Relaxed structures: P4/mmm BaNb4O6(001) on F-43m CdS(100)

2 cells of BaNb4O6(001) on 2 of CdS(100), with [1-10] along [001]; the film is strained by −0.9% and −0.9% in the plane and +0.7% along its normal. The learned potential PET-MAD placed the film on the substrate, for up to three pairs of terminations. DFT then relaxed up to 6 Å on each side of the interface, with the rest of the substrate held and the rest of the film rigid, and the same atoms of each slab alone.

The interface (4 Ba, 16 Cd, 16 Nb, 24 O and 16 S atoms), relaxed in r2SCAN+rVV10:
76
Lattice="4.1451 4.1451 0 -4.1451 4.1451 0 0 0 51.2" pbc="T T F"
Cd 0.002 8.282 6.683
S -1.817 4.143 6.883
S 1.823 4.144 6.887
Cd -2.072 2.071 8.377
Cd -2.072 6.214 8.374
S 0.001 2.061 9.859
S 0 6.23 9.859
Cd 0 0 11.309
Cd 0 4.145 11.309
S -2.072 4.145 12.774
S 2.072 4.145 12.774
Cd -2.072 2.072 14.24
Cd 2.073 2.073 14.24
S 0 2.072 15.705
S 0 6.218 15.705
Cd 0 0 17.171
Cd 0 4.145 17.171
S -2.072 4.145 18.636
S 2.072 4.145 18.636
Cd -2.072 2.072 20.102
Cd 2.072 2.072 20.102
S 0 2.072 21.567
S 0 6.218 21.567
Cd 0 0 23.033
Cd 0 4.145 23.033
S -2.057 4.146 24.515
S 2.056 4.146 24.516
Cd 2.071 2.072 25.966
Cd 2.07 6.219 25.966
S -0.003 1.784 27.45
S -0.003 6.509 27.451
Cd 0.005 4.146 27.762
O 2.059 2.073 30.117
O -0.016 4.147 30.067
O 2.059 6.22 30.117
Nb -0.013 2.019 30.183
O 4.13 4.147 30.152
Nb -0.013 6.276 30.183
Nb 2.055 2.074 32.176
O -2.083 4.147 32.23
Nb -0.014 4.145 32.157
O 2.054 4.147 32.231
Nb 4.131 4.148 32.211
Nb 2.058 6.22 32.176
Nb -0.014 2.081 34.231
Nb -0.014 6.214 34.233
O 2.058 2.074 34.322
O -0.015 4.147 34.303
O 4.13 4.147 34.337
O 2.058 6.219 34.322
O -0.014 2.075 36.312
Ba -2.088 4.147 36.312
Ba 2.058 4.147 36.312
O -0.014 6.22 36.312
O 2.057 2.074 38.321
O -0.015 4.148 38.321
O 4.131 4.148 38.321
O 2.057 6.219 38.321
Nb -0.015 2.075 38.405
Nb -0.015 6.22 38.405
Nb 2.06 2.073 40.434
Nb -0.014 4.143 40.433
Nb 4.132 4.143 40.433
Nb 2.06 6.218 40.434
O -2.088 4.146 40.46
O 2.057 4.146 40.46
Nb -0.015 2.076 42.485
Nb -0.015 6.221 42.485
O 2.057 2.074 42.572
O -0.016 4.147 42.573
O 4.129 4.147 42.573
O 2.057 6.22 42.572
Ba -2.085 4.149 44.441
Ba 2.06 4.149 44.441
O -0.02 2.078 44.538
O -0.02 6.223 44.538

The strained slab of P4/mmm BaNb4O6(001) alone (4 Ba, 16 Nb and 24 O atoms), relaxed in r2SCAN+rVV10:
44
Lattice="4.1451 4.1451 0 -4.1451 4.1451 0 0 0 28" pbc="T T F"
O 2.053 2.076 6.8
O -0.02 4.149 6.8
O 4.125 4.149 6.8
O 2.053 6.22 6.8
Nb -0.018 2.078 6.907
Nb -0.018 6.223 6.907
Nb 2.053 2.076 8.861
O -2.092 4.149 8.929
Nb -0.019 4.149 8.861
O 2.053 4.149 8.929
Nb 4.126 4.147 8.861
Nb 2.052 6.221 8.861
Nb -0.019 2.076 10.927
Nb -0.02 6.222 10.926
O 2.053 2.076 11.007
O -0.02 4.149 11.007
O 4.126 4.149 11.007
O 2.053 6.221 11.007
O -0.019 2.077 12.998
Ba -2.093 4.149 12.998
Ba 2.053 4.149 12.998
O -0.019 6.222 12.998
O 2.052 2.076 15.007
O -0.02 4.15 15.007
O 4.125 4.15 15.007
O 2.052 6.221 15.007
Nb -0.02 2.077 15.091
Nb -0.02 6.222 15.091
Nb 2.055 2.075 17.12
O -2.093 4.147 17.146
Nb -0.019 4.145 17.119
O 2.052 4.147 17.146
Nb 4.127 4.145 17.119
Nb 2.055 6.22 17.12
Nb -0.02 2.078 19.171
Nb -0.02 6.223 19.171
O 2.052 2.076 19.258
O -0.021 4.149 19.259
O 4.124 4.149 19.259
O 2.052 6.221 19.258
Ba -2.09 4.15 21.127
Ba 2.055 4.15 21.127
O -0.025 2.079 21.223
O -0.025 6.225 21.223

The interface (4 Ba, 16 Cd, 16 Nb, 24 O and 16 S atoms), relaxed in r2SCAN+rVV10:
76
Lattice="4.1451 4.1451 0 -4.1451 4.1451 0 0 0 51.2" pbc="T T F"
Cd 0.002 8.282 6.591
S -1.817 4.143 6.792
S 1.823 4.144 6.795
Cd -2.072 2.071 8.285
Cd -2.072 6.214 8.282
S 0.001 2.061 9.767
S 0 6.23 9.767
Cd 0 0 11.217
Cd 0 4.145 11.217
S -2.072 4.145 12.682
S 2.072 4.145 12.682
Cd -2.072 2.072 14.148
Cd 2.073 2.073 14.148
S 0 2.072 15.613
S 0 6.218 15.613
Cd 0 0 17.079
Cd 0 4.145 17.079
S -2.072 4.145 18.544
S 2.072 4.145 18.544
Cd -2.072 2.072 20.01
Cd 2.072 2.072 20.01
S 0 2.072 21.475
S 0 6.218 21.475
Cd 0 0 22.941
Cd 0 4.145 22.941
S -2.061 4.143 24.416
S 2.061 4.143 24.415
Cd 2.071 2.073 25.858
Cd 2.068 6.214 25.858
S -0.001 1.807 27.388
S -0.001 6.473 27.392
Cd -0.023 4.14 27.944
O -0.043 4.134 30.169
Ba 2.037 2.058 30.253
O 4.1 4.147 30.318
Ba 2.049 6.205 30.252
O -0.036 2.071 32.208
O -2.103 4.136 32.2
O 2.03 4.136 32.2
O -0.036 6.202 32.206
Nb -0.036 4.136 32.303
Nb 4.108 4.136 32.274
Nb -0.036 2.068 34.334
O 2.037 2.063 34.328
Nb -2.103 4.136 34.331
Nb 2.031 4.136 34.332
Nb -0.036 6.203 34.334
O 2.036 6.208 34.328
O -0.04 2.063 36.445
O -2.107 4.135 36.444
Nb -0.035 4.136 36.36
O 2.038 4.135 36.444
Nb 4.11 4.136 36.36
O -0.04 6.208 36.445
Ba 2.037 2.063 38.453
O -0.035 4.136 38.453
O 4.11 4.136 38.453
Ba 2.037 6.208 38.453
O -0.037 2.063 40.447
O -2.108 4.131 40.447
O 2.037 4.131 40.447
O -0.037 6.208 40.447
Nb -0.034 4.135 40.511
Nb 4.111 4.135 40.511
O 2.038 2.06 42.495
O 2.039 6.205 42.495
Nb -0.033 2.053 42.61
Nb -2.109 4.133 42.61
Nb 2.036 4.133 42.61
Nb -0.033 6.198 42.61
Nb -0.031 4.141 44.553
Nb 4.114 4.141 44.553
O -0.038 2.063 44.674
O -2.109 4.134 44.672
O 2.036 4.134 44.672
O -0.038 6.208 44.674

The strained slab of P4/mmm BaNb4O6(001) alone (4 Ba, 16 Nb and 24 O atoms), relaxed in r2SCAN+rVV10:
44
Lattice="4.1451 4.1451 0 -4.1451 4.1451 0 0 0 28" pbc="T T F"
O -0.037 4.128 6.777
O 4.108 4.128 6.777
Ba 2.036 2.054 6.898
Ba 2.036 6.199 6.898
O -0.037 2.054 8.75
O -2.11 4.127 8.75
O 2.036 4.127 8.75
O -0.037 6.199 8.75
Nb -0.037 4.127 8.83
Nb 4.108 4.127 8.83
Nb -0.037 2.054 10.885
O 2.036 2.055 10.882
Nb -2.11 4.127 10.885
Nb 2.035 4.127 10.885
Nb -0.037 6.2 10.885
O 2.036 6.2 10.882
Nb -0.036 4.127 12.91
Nb 4.109 4.127 12.91
O -0.041 2.055 12.995
O -2.107 4.126 12.994
O 2.038 4.126 12.994
O -0.041 6.2 12.995
Ba 2.036 2.054 15.003
O -0.036 4.127 15.002
O 4.109 4.127 15.002
Ba 2.036 6.2 15.003
O -0.038 2.054 16.997
O -2.109 4.122 16.997
O 2.036 4.122 16.997
O -0.037 6.199 16.997
Nb -0.035 4.127 17.06
Nb 4.11 4.127 17.06
O 2.038 2.052 19.044
O 2.038 6.197 19.044
Nb -0.034 2.045 19.159
Nb -2.11 4.125 19.16
Nb 2.035 4.125 19.16
Nb -0.034 6.19 19.159
Nb -0.032 4.132 21.102
Nb 4.113 4.132 21.102
O -0.039 2.055 21.224
O -2.11 4.126 21.221
O 2.035 4.126 21.221
O -0.039 6.2 21.224

The interface (4 Ba, 16 Cd, 16 Nb, 24 O and 16 S atoms), relaxed in r2SCAN+rVV10:
76
Lattice="4.1451 4.1451 0 -4.1451 4.1451 0 0 0 53.76" pbc="T T F"
S 1.972 4.136 7.129
Cd 2.097 2.537 8.887
Cd 2.101 5.748 8.875
S 0.008 2.068 10.29
S 0.016 6.221 10.287
Cd -4.126 4.144 11.764
Cd -0.021 4.146 11.758
S -2.072 4.145 13.217
S 2.072 4.145 13.217
Cd -2.072 2.072 14.682
Cd 2.073 2.073 14.682
S 0 2.072 16.148
S 0 6.218 16.148
Cd 0 0 17.613
Cd 0 4.145 17.613
S -2.072 4.145 19.079
S 2.072 4.145 19.079
Cd -2.072 2.072 20.544
Cd 2.072 2.072 20.544
S 0 2.072 22.01
S 0 6.218 22.01
Cd 0 0 23.475
Cd 0 4.145 23.475
S -2.072 4.145 24.941
S 2.072 4.145 24.941
Cd -2.086 2.113 26.407
Cd -2.085 6.177 26.407
S -0.013 2.071 27.866
S -0.013 6.216 27.866
Cd 0.669 4.144 29.266
Cd 3.444 4.144 29.265
S -2.089 4.142 29.666
Nb -2.101 4.14 31.869
O -4.125 4.14 32.226
O -0.078 4.139 32.226
Nb 2.043 4.14 32.208
O -2.104 6.18 32.244
O 2.042 6.245 32.244
O -0.031 2.067 34.291
Nb 2.041 2.112 34.29
Nb 0.019 4.14 34.283
Nb 4.062 4.14 34.284
O -0.032 6.212 34.291
Nb 2.041 6.167 34.29
Nb -2.105 4.14 36.319
Nb 2.04 4.14 36.329
O 2.04 2.062 36.423
O -0.034 4.139 36.414
O 4.114 4.139 36.414
O 2.04 6.217 36.423
Ba -0.033 2.067 38.412
O -2.105 4.14 38.411
O 2.04 4.14 38.411
Ba -0.033 6.212 38.412
O 2.04 2.067 40.42
O -0.034 4.139 40.421
O 4.112 4.139 40.421
O 2.04 6.212 40.42
Nb -2.106 4.139 40.505
Nb 2.039 4.139 40.505
Nb 2.041 2.063 42.533
Nb -0.031 4.138 42.533
Nb 4.114 4.138 42.533
Nb 2.041 6.208 42.533
O -0.034 2.065 42.56
O -0.034 6.21 42.56
Nb -2.106 4.141 44.584
Nb 2.039 4.141 44.584
O 2.038 2.067 44.673
O -0.034 4.139 44.672
O 4.111 4.139 44.672
O 2.038 6.212 44.673
Ba -0.031 2.068 46.541
Ba -0.031 6.213 46.541
O -2.111 4.142 46.637
O 2.034 4.142 46.637
